Relaxed surfaces of CdNb2O6 (Pbcn)

Miller indices refer to the conventional cell with roughly a = 14.9 Å, b = 5.9 Å, c = 5.2 Å. A slab's termination, or an adsorbate's site, needn't be the most stable one. Unless it was free, the lattice is the bulk crystal's, which may come from another functional.

A (110) slab with OH added as an adsorbate (8 Cd, 1 H, 16 Nb and 49 O atoms, net moment 1 μB), relaxed in r2SCAN with the first 24 atoms held:
74
Lattice="5.1355 0 0 0 15.9652 0 0 0 25.3875" pbc="T T F"
O 2.889 7.257 6.1
O 4.806 15.241 6.098
O 0.315 2.007 6.931
O 2.244 9.99 6.931
Nb 4.198 0.631 7.111
O 4.714 4.894 7.066
Cd 1.253 6.239 7.079
Nb 3.497 8.613 7.112
O 2.98 12.876 7.067
Cd 1.306 14.222 7.078
O 2.328 0.208 7.439
O 0.232 8.19 7.439
O 3.079 2.572 8.082
O 4.616 10.555 8.082
Nb 4.033 4.238 8.567
Nb 3.662 12.221 8.568
Nb 1.441 1.666 8.652
O 2.379 5.211 8.73
Nb 1.118 9.65 8.652
O 0.18 13.195 8.73
O 4.978 0.266 8.771
O 2.717 8.25 8.772
O 0.515 3.22 9.367
O 2.044 11.203 9.367
O 4.951 5.666 9.738
O 2.739 13.642 9.718
O 2.04 0.917 10.21
O 0.502 8.906 10.217
Cd 3.781 15.5 10.494
Nb 1.42 4.992 10.592
Cd 3.896 7.529 10.581
Nb 1.144 12.959 10.592
O 3.1 3.817 10.766
O 4.614 11.755 10.761
O 2.026 6.527 11.283
O 0.513 14.498 11.263
O 4.606 1.446 11.608
O 3.092 9.452 11.745
O 0.539 4.151 12.105
O 2.073 12.17 12.065
Nb 4.006 3.002 12.263
Nb 3.71 11.053 12.303
Cd 1.307 0.454 12.401
Cd 1.184 8.522 12.4
O 3.075 15.042 12.596
O 4.642 7.058 12.704
O 2.415 2.289 13.134
O 0.124 10.358 13.303
O 4.617 12.74 13.377
O 3.102 4.712 13.503
O 4.995 2.711 14.137
Nb 3.874 14.42 14.094
Nb 4.023 6.269 14.239
O 2.414 7.702 14.153
O 0.256 15.542 14.205
Nb 1.514 3.679 14.333
O 2.649 10.89 14.259
Nb 0.867 11.855 14.559
O 0.513 5.343 14.811
O 2.363 13.115 14.882
O 2.815 15.599 15.346
O 4.886 7.705 15.464
Cd 3.919 1.578 15.707
O 5.122 13.53 15.709
O 2.214 2.945 15.792
Nb 1.618 7.26 15.789
Cd 3.779 9.634 15.785
O 2.874 5.871 15.923
O 0.355 10.917 15.974
Nb 1.148 14.99 16.175
O 0.228 0.415 16.812
O 2.224 8.571 16.855
O 1.937 14.295 17.75
H 2.594 13.613 17.905

A (110) slab with OH added as an adsorbate (8 Cd, 1 H, 16 Nb and 49 O atoms, net moment 1 μB), relaxed in r2SCAN with the first 24 atoms held:
74
Lattice="5.1355 0 0 0 15.9652 0 0 0 25.3875" pbc="T T F"
O 2.889 7.257 6.1
O 4.806 15.241 6.098
O 0.315 2.007 6.931
O 2.244 9.99 6.931
Nb 4.198 0.631 7.111
O 4.714 4.894 7.066
Cd 1.253 6.239 7.079
Nb 3.497 8.613 7.112
O 2.98 12.876 7.067
Cd 1.306 14.222 7.078
O 2.328 0.208 7.439
O 0.232 8.19 7.439
O 3.079 2.572 8.082
O 4.616 10.555 8.082
Nb 4.033 4.238 8.567
Nb 3.662 12.221 8.568
Nb 1.441 1.666 8.652
O 2.379 5.211 8.73
Nb 1.118 9.65 8.652
O 0.18 13.195 8.73
O 4.978 0.266 8.771
O 2.717 8.25 8.772
O 0.515 3.22 9.367
O 2.044 11.203 9.367
O 4.95 5.665 9.739
O 2.741 13.643 9.718
O 2.038 0.918 10.211
O 0.5 8.906 10.217
Cd 3.781 15.504 10.495
Nb 1.419 4.99 10.594
Cd 3.893 7.529 10.582
Nb 1.146 12.961 10.59
O 3.098 3.817 10.769
O 4.617 11.753 10.758
O 2.024 6.527 11.283
O 0.509 14.495 11.263
O 4.605 1.449 11.612
O 3.09 9.454 11.756
O 0.535 4.153 12.107
O 2.074 12.167 12.064
Nb 4.003 3.003 12.267
Nb 3.715 11.059 12.299
Cd 1.303 0.451 12.405
Cd 1.178 8.523 12.399
O 3.07 15.043 12.591
O 4.637 7.061 12.706
O 2.409 2.293 13.135
O 0.127 10.366 13.305
O 4.597 12.737 13.382
O 3.099 4.715 13.507
O 4.99 2.711 14.142
Nb 3.852 14.424 14.1
Nb 4.02 6.269 14.241
O 2.41 7.706 14.155
O 0.251 15.528 14.198
Nb 1.509 3.679 14.336
O 2.641 10.889 14.272
Nb 0.85 11.869 14.564
O 0.509 5.347 14.812
O 2.334 13.131 14.874
O 2.806 15.616 15.339
O 4.88 7.705 15.473
Cd 3.916 1.579 15.719
O 5.082 13.532 15.718
O 2.211 2.949 15.795
Nb 1.614 7.264 15.791
Cd 3.783 9.636 15.817
O 2.868 5.877 15.927
O 0.346 10.927 15.982
Nb 1.14 14.975 16.163
O 0.223 0.4 16.809
O 2.216 8.575 16.862
O 1.95 14.278 17.727
H 2.658 13.643 17.86

A (110) slab with O added as an adsorbate (8 Cd, 16 Nb and 49 O atoms), relaxed in r2SCAN with the first 24 atoms held:
73
Lattice="5.1355 0 0 0 15.9652 0 0 0 25.3875" pbc="T T F"
O 2.889 7.257 6.1
O 4.806 15.241 6.098
O 0.315 2.007 6.931
O 2.244 9.99 6.931
Nb 4.198 0.631 7.111
O 4.714 4.894 7.066
Cd 1.253 6.239 7.079
Nb 3.497 8.613 7.112
O 2.98 12.876 7.067
Cd 1.306 14.222 7.078
O 2.328 0.208 7.439
O 0.232 8.19 7.439
O 3.079 2.572 8.082
O 4.616 10.555 8.082
Nb 4.033 4.238 8.567
Nb 3.662 12.221 8.568
Nb 1.441 1.666 8.652
O 2.379 5.211 8.73
Nb 1.118 9.65 8.652
O 0.18 13.195 8.73
O 4.978 0.266 8.771
O 2.717 8.25 8.772
O 0.515 3.22 9.367
O 2.044 11.203 9.367
O 4.954 5.658 9.733
O 2.732 13.641 9.726
O 2.038 0.911 10.21
O 0.504 8.893 10.205
Cd 3.772 15.486 10.488
Nb 1.421 4.976 10.591
Cd 3.907 7.507 10.554
Nb 1.133 12.955 10.605
O 3.096 3.809 10.768
O 4.608 11.801 10.786
O 2.035 6.513 11.274
O 0.502 14.498 11.274
O 4.578 1.434 11.608
O 3.107 9.442 11.632
O 0.532 4.145 12.098
O 2.061 12.17 12.108
Nb 3.992 2.994 12.277
Nb 3.714 10.983 12.316
Cd 1.272 0.472 12.379
Cd 1.222 8.473 12.351
O 3.032 15.064 12.624
O 4.643 7.053 12.686
O 2.4 2.289 13.14
O 0.192 10.331 13.162
O 3.107 4.718 13.506
O 4.644 12.756 13.534
O 4.988 2.716 14.127
O 2.418 7.68 14.112
Nb 3.717 14.353 14.112
Nb 4.025 6.287 14.231
O 2.758 10.758 14.159
O 0.209 15.495 14.21
Nb 1.497 3.706 14.319
Nb 1.103 11.748 14.382
O 0.519 5.362 14.799
O 2.157 13.368 14.798
O 4.906 7.734 15.445
O 2.915 15.686 15.488
Cd 3.903 1.708 15.796
O 2.202 3.034 15.802
Nb 1.642 7.309 15.773
Cd 3.871 9.702 15.813
O 0.485 10.94 15.835
O 2.893 5.926 15.939
Nb 1.092 15.188 15.946
O 4.963 13.566 15.988
O 0.415 0.688 16.721
O 2.266 8.644 16.798
O 0.582 13.803 17.203

A (110) slab with O added as an adsorbate (8 Cd, 16 Nb and 49 O atoms, net moment 2 μB), relaxed in r2SCAN with the first 24 atoms held:
73
Lattice="5.1355 0 0 0 15.9652 0 0 0 25.3875" pbc="T T F"
O 2.889 7.257 6.1
O 4.806 15.241 6.098
O 0.315 2.007 6.931
O 2.244 9.99 6.931
Nb 4.198 0.631 7.111
O 4.714 4.894 7.066
Cd 1.253 6.239 7.079
Nb 3.497 8.613 7.112
O 2.98 12.876 7.067
Cd 1.306 14.222 7.078
O 2.328 0.208 7.439
O 0.232 8.19 7.439
O 3.079 2.572 8.082
O 4.616 10.555 8.082
Nb 4.033 4.238 8.567
Nb 3.662 12.221 8.568
Nb 1.441 1.666 8.652
O 2.379 5.211 8.73
Nb 1.118 9.65 8.652
O 0.18 13.195 8.73
O 4.978 0.266 8.771
O 2.717 8.25 8.772
O 0.515 3.22 9.367
O 2.044 11.203 9.367
O 4.954 5.659 9.738
O 2.727 13.637 9.727
O 2.04 0.922 10.213
O 0.508 8.894 10.208
Cd 3.774 15.494 10.479
Nb 1.422 4.982 10.589
Cd 3.905 7.516 10.559
Nb 1.123 12.955 10.602
O 3.104 3.804 10.766
O 4.602 11.775 10.76
O 2.039 6.51 11.28
O 0.514 14.508 11.27
O 4.618 1.437 11.622
O 3.104 9.435 11.639
O 0.547 4.144 12.104
O 2.046 12.179 12.111
Nb 4.011 3 12.263
Nb 3.7 10.993 12.31
Cd 1.295 0.457 12.415
Cd 1.213 8.503 12.368
O 3.081 15.099 12.6
O 4.658 7.046 12.686
O 2.434 2.282 13.152
O 0.144 10.326 13.225
O 4.664 12.739 13.348
O 3.128 4.705 13.507
O 5.028 2.704 14.13
O 2.432 7.679 14.108
Nb 3.825 14.354 14.065
Nb 4.043 6.281 14.23
O 2.688 10.8 14.152
Nb 1.534 3.702 14.337
O 0.285 15.451 14.284
Nb 1.045 11.836 14.389
O 0.532 5.351 14.808
O 2.322 13.338 14.877
O 4.914 7.735 15.429
O 3.019 15.651 15.436
Cd 3.931 1.634 15.687
Cd 3.842 9.693 15.718
O 0.001 13.518 15.675
O 2.238 3.005 15.81
Nb 1.648 7.301 15.765
O 0.409 11.018 15.842
O 2.9 5.914 15.925
Nb 1.416 14.841 16.188
O 0.436 0.495 16.599
O 2.262 8.642 16.779
O 1.756 14.399 17.837

A (110) slab with O added as an adsorbate (8 Cd, 16 Nb and 49 O atoms), relaxed in r2SCAN with the first 24 atoms held:
73
Lattice="5.1355 0 0 0 15.9652 0 0 0 25.3875" pbc="T T F"
O 2.889 7.257 6.1
O 4.806 15.241 6.098
O 0.315 2.007 6.931
O 2.244 9.99 6.931
Nb 4.198 0.631 7.111
O 4.714 4.894 7.066
Cd 1.253 6.239 7.079
Nb 3.497 8.613 7.112
O 2.98 12.876 7.067
Cd 1.306 14.222 7.078
O 2.328 0.208 7.439
O 0.232 8.19 7.439
O 3.079 2.572 8.082
O 4.616 10.555 8.082
Nb 4.033 4.238 8.567
Nb 3.662 12.221 8.568
Nb 1.441 1.666 8.652
O 2.379 5.211 8.73
Nb 1.118 9.65 8.652
O 0.18 13.195 8.73
O 4.978 0.266 8.771
O 2.717 8.25 8.772
O 0.515 3.22 9.367
O 2.044 11.203 9.367
O 4.958 5.652 9.733
O 2.724 13.639 9.73
O 2.062 0.906 10.195
O 0.499 8.892 10.2
Cd 3.792 15.478 10.496
Nb 1.427 4.966 10.592
Cd 3.908 7.5 10.551
Nb 1.122 12.963 10.605
O 3.108 3.796 10.772
O 4.591 11.812 10.79
O 2.04 6.503 11.273
O 0.513 14.504 11.306
O 3.08 9.447 11.601
O 4.613 1.41 11.662
O 0.535 4.144 12.096
O 2.019 12.169 12.124
Cd 1.331 0.492 12.338
Nb 4.006 2.993 12.295
Cd 1.222 8.447 12.346
Nb 3.682 10.977 12.309
O 3.011 15.069 12.595
O 4.636 7.042 12.68
O 2.397 2.293 13.116
O 0.146 10.286 13.147
O 3.128 4.698 13.502
O 4.562 12.729 13.56
O 5.01 2.698 14.138
O 2.411 7.661 14.106
O 2.692 10.69 14.135
Nb 4.031 6.276 14.234
Nb 3.508 14.299 14.157
Nb 1.518 3.693 14.334
Nb 1.048 11.707 14.326
O 0.144 15.211 14.552
O 0.527 5.359 14.808
O 2.092 13.269 14.893
O 2.816 15.829 15.315
O 4.9 7.74 15.426
O 4.955 14.287 15.72
O 2.261 3.024 15.785
Nb 1.63 7.289 15.763
Cd 3.844 9.692 15.815
O 0.333 11.089 15.827
Cd 3.997 1.685 15.886
O 2.898 5.916 15.926
Nb 1.337 15.364 16.535
O 2.228 8.647 16.774
O 0.461 0.916 17.033
O 1.997 14.612 17.928

A (110) slab with O2H added as an adsorbate (8 Cd, 1 H, 16 Nb and 50 O atoms, net moment 1 μB), relaxed in r2SCAN with the first 24 atoms held:
75
Lattice="5.1355 0 0 0 15.9652 0 0 0 25.3875" pbc="T T F"
O 2.889 7.257 6.1
O 4.806 15.241 6.098
O 0.315 2.007 6.931
O 2.244 9.99 6.931
Nb 4.198 0.631 7.111
O 4.714 4.894 7.066
Cd 1.253 6.239 7.079
Nb 3.497 8.613 7.112
O 2.98 12.876 7.067
Cd 1.306 14.222 7.078
O 2.328 0.208 7.439
O 0.232 8.19 7.439
O 3.079 2.572 8.082
O 4.616 10.555 8.082
Nb 4.033 4.238 8.567
Nb 3.662 12.221 8.568
Nb 1.441 1.666 8.652
O 2.379 5.211 8.73
Nb 1.118 9.65 8.652
O 0.18 13.195 8.73
O 4.978 0.266 8.771
O 2.717 8.25 8.772
O 0.515 3.22 9.367
O 2.044 11.203 9.367
O 4.96 5.66 9.728
O 2.741 13.641 9.732
O 2.059 0.907 10.201
O 0.526 8.902 10.213
Cd 3.926 7.521 10.509
Cd 3.789 15.484 10.548
Nb 1.423 4.98 10.597
Nb 1.14 12.955 10.59
O 3.087 3.817 10.777
O 4.599 11.792 10.77
O 2.058 6.514 11.268
O 0.523 14.491 11.271
O 4.594 1.462 11.613
O 3.1 9.425 11.626
O 0.511 4.176 12.115
O 2.033 12.138 12.103
Cd 1.332 0.475 12.338
Nb 3.972 2.994 12.297
Nb 3.706 10.981 12.282
Cd 1.285 8.437 12.422
O 4.667 7.083 12.626
O 3.056 15.042 12.683
O 2.367 2.33 13.141
O 0.166 10.29 13.145
O 3.072 4.772 13.529
O 4.591 12.72 13.518
Nb 3.981 6.36 14.135
O 2.718 10.715 14.137
O 0.135 15.683 14.106
O 4.924 2.758 14.152
O 2.373 7.498 14.226
Nb 3.669 14.286 14.234
Nb 1.421 3.761 14.31
Nb 1.074 11.711 14.319
O 0.502 5.413 14.827
O 2.036 13.371 14.8
O 4.94 7.832 15.353
O 2.78 15.748 15.437
Cd 3.786 1.748 15.816
O 2.132 3.112 15.804
Cd 3.833 9.708 15.771
O 0.391 11.05 15.816
Nb 0.91 15.33 15.77
O 4.796 13.949 15.948
Nb 1.501 7.244 16.021
O 3.046 5.926 16.074
O 0.297 0.726 16.769
H 3.671 5.749 16.834
O 2.228 8.677 16.789
O 0.758 6.282 17.68
O 4.849 5.542 17.934

A (110) slab with O2H added as an adsorbate (8 Cd, 1 H, 16 Nb and 50 O atoms, net moment 1 μB), relaxed in r2SCAN with the first 24 atoms held:
75
Lattice="5.1355 0 0 0 15.9652 0 0 0 25.3875" pbc="T T F"
O 2.889 7.257 6.1
O 4.806 15.241 6.098
O 0.315 2.007 6.931
O 2.244 9.99 6.931
Nb 4.198 0.631 7.111
O 4.714 4.894 7.066
Cd 1.253 6.239 7.079
Nb 3.497 8.613 7.112
O 2.98 12.876 7.067
Cd 1.306 14.222 7.078
O 2.328 0.208 7.439
O 0.232 8.19 7.439
O 3.079 2.572 8.082
O 4.616 10.555 8.082
Nb 4.033 4.238 8.567
Nb 3.662 12.221 8.568
Nb 1.441 1.666 8.652
O 2.379 5.211 8.73
Nb 1.118 9.65 8.652
O 0.18 13.195 8.73
O 4.978 0.266 8.771
O 2.717 8.25 8.772
O 0.515 3.22 9.367
O 2.044 11.203 9.367
O 4.96 5.66 9.729
O 2.741 13.643 9.731
O 2.059 0.907 10.201
O 0.522 8.903 10.213
Cd 3.92 7.518 10.519
Cd 3.791 15.489 10.548
Nb 1.424 4.983 10.596
Nb 1.14 12.957 10.586
O 3.091 3.818 10.771
O 4.599 11.791 10.765
O 2.044 6.518 11.281
O 0.524 14.493 11.271
O 4.599 1.469 11.617
O 3.088 9.423 11.627
O 0.521 4.171 12.112
O 2.03 12.137 12.096
Cd 1.332 0.469 12.335
Nb 3.984 3.01 12.291
Nb 3.699 10.98 12.272
Cd 1.261 8.431 12.431
O 4.634 7.058 12.636
O 3.064 15.044 12.682
O 2.379 2.314 13.139
O 0.151 10.282 13.159
O 3.074 4.75 13.506
O 4.6 12.721 13.507
O 2.72 10.735 14.124
O 0.147 15.685 14.117
O 4.941 2.763 14.154
Nb 3.956 6.368 14.176
Nb 3.681 14.284 14.229
Nb 1.466 3.717 14.314
O 2.401 7.621 14.274
Nb 1.075 11.715 14.323
O 2.047 13.374 14.801
O 0.516 5.399 14.85
O 4.905 7.715 15.362
O 2.799 15.736 15.443
Cd 3.893 9.631 15.634
Cd 3.834 1.722 15.821
O 2.136 3.029 15.804
O 0.403 11.043 15.817
Nb 0.93 15.308 15.772
Nb 1.52 6.974 15.949
O 4.814 13.926 15.938
O 2.916 5.8 15.98
O 2.279 8.669 16.728
O 0.319 0.686 16.797
H 2.056 8.767 17.679
O 0.962 6.869 17.907
O 1.083 7.752 18.841

A (110) slab with O2H added as an adsorbate (8 Cd, 1 H, 16 Nb and 50 O atoms, net moment 1 μB), relaxed in r2SCAN with the first 24 atoms held:
75
Lattice="5.1355 0 0 0 15.9652 0 0 0 25.3875" pbc="T T F"
O 2.889 7.257 6.1
O 4.806 15.241 6.098
O 0.315 2.007 6.931
O 2.244 9.99 6.931
Nb 4.198 0.631 7.111
O 4.714 4.894 7.066
Cd 1.253 6.239 7.079
Nb 3.497 8.613 7.112
O 2.98 12.876 7.067
Cd 1.306 14.222 7.078
O 2.328 0.208 7.439
O 0.232 8.19 7.439
O 3.079 2.572 8.082
O 4.616 10.555 8.082
Nb 4.033 4.238 8.567
Nb 3.662 12.221 8.568
Nb 1.441 1.666 8.652
O 2.379 5.211 8.73
Nb 1.118 9.65 8.652
O 0.18 13.195 8.73
O 4.978 0.266 8.771
O 2.717 8.25 8.772
O 0.515 3.22 9.367
O 2.044 11.203 9.367
O 4.96 5.661 9.726
O 2.742 13.64 9.733
O 2.062 0.906 10.198
O 0.527 8.906 10.216
Cd 3.918 7.526 10.508
Cd 3.792 15.485 10.545
Nb 1.424 4.987 10.595
Nb 1.141 12.951 10.587
O 3.093 3.827 10.78
O 4.602 11.787 10.767
O 2.043 6.519 11.286
O 0.526 14.489 11.269
O 4.601 1.469 11.606
O 3.085 9.421 11.642
O 0.526 4.166 12.11
O 2.035 12.136 12.1
Cd 1.332 0.464 12.329
Nb 3.987 3.004 12.292
Nb 3.705 10.978 12.277
Cd 1.266 8.42 12.468
O 4.623 7.057 12.608
O 3.069 15.048 12.678
O 2.378 2.309 13.127
O 0.156 10.284 13.168
O 4.606 12.729 13.506
O 3.09 4.747 13.559
O 4.933 2.745 14.148
O 2.73 10.737 14.133
O 0.151 15.693 14.112
Nb 3.957 6.398 14.157
Nb 3.689 14.291 14.227
Nb 1.456 3.708 14.294
O 2.369 7.55 14.295
Nb 1.09 11.729 14.32
O 0.554 5.397 14.798
O 2.053 13.385 14.797
O 4.924 7.725 15.301
O 2.8 15.747 15.44
Cd 3.956 9.634 15.622
Cd 3.818 1.735 15.827
O 2.138 3.066 15.804
O 0.403 11.083 15.819
Nb 0.932 15.326 15.771
O 4.819 13.943 15.936
O 3.026 5.904 16.15
Nb 1.464 6.892 16.073
O 2.209 8.679 16.469
O 0.318 0.709 16.79
H 4.411 6.054 17.193
O 0.219 5.878 17.502
O 0.788 7.133 17.939

A (110) slab (8 Cd, 16 Nb and 48 O atoms), relaxed in r2SCAN with the first 24 atoms held:
72
Lattice="5.1355 0 0 0 15.9652 0 0 0 25.3875" pbc="T T F"
O 2.889 7.257 6.1
O 4.806 15.241 6.098
O 0.315 2.007 6.931
O 2.244 9.99 6.931
Nb 4.198 0.631 7.111
O 4.714 4.894 7.066
Cd 1.253 6.239 7.079
Nb 3.497 8.613 7.112
O 2.98 12.876 7.067
Cd 1.306 14.222 7.078
O 2.328 0.208 7.439
O 0.232 8.19 7.439
O 3.079 2.572 8.082
O 4.616 10.555 8.082
Nb 4.033 4.238 8.567
Nb 3.662 12.221 8.568
Nb 1.441 1.666 8.652
O 2.379 5.211 8.73
Nb 1.118 9.65 8.652
O 0.18 13.195 8.73
O 4.978 0.266 8.771
O 2.717 8.25 8.772
O 0.515 3.22 9.367
O 2.044 11.203 9.367
O 4.953 5.658 9.731
O 2.742 13.641 9.732
O 2.059 0.909 10.202
O 0.499 8.894 10.201
Cd 3.906 7.504 10.549
Cd 3.79 15.487 10.55
Nb 1.421 4.977 10.592
Nb 1.139 12.959 10.592
O 3.092 3.817 10.777
O 4.602 11.799 10.777
O 2.031 6.517 11.269
O 0.527 14.498 11.271
O 4.6 1.468 11.615
O 3.096 9.448 11.617
O 0.526 4.167 12.11
O 2.034 12.149 12.11
Cd 1.335 0.48 12.34
Nb 3.99 3.008 12.294
Cd 1.223 8.462 12.34
Nb 3.705 10.989 12.294
O 4.631 7.072 12.685
O 3.065 15.057 12.686
O 2.389 2.325 13.156
O 0.171 10.306 13.155
O 3.087 4.762 13.518
O 4.609 12.745 13.517
O 2.417 7.719 14.119
O 0.144 15.702 14.12
O 4.953 2.769 14.157
Nb 4.013 6.316 14.235
O 2.742 10.751 14.156
Nb 3.681 14.299 14.235
Nb 1.47 3.745 14.32
Nb 1.09 11.727 14.319
O 0.514 5.41 14.807
O 2.046 13.393 14.807
O 4.901 7.775 15.446
O 2.795 15.757 15.447
Cd 3.823 1.739 15.806
O 2.153 3.09 15.821
Nb 1.634 7.35 15.777
Cd 3.872 9.722 15.807
O 0.407 11.072 15.82
Nb 0.925 15.331 15.777
O 2.887 5.972 15.953
O 4.808 13.955 15.954
O 0.317 0.717 16.796
O 2.242 8.7 16.796
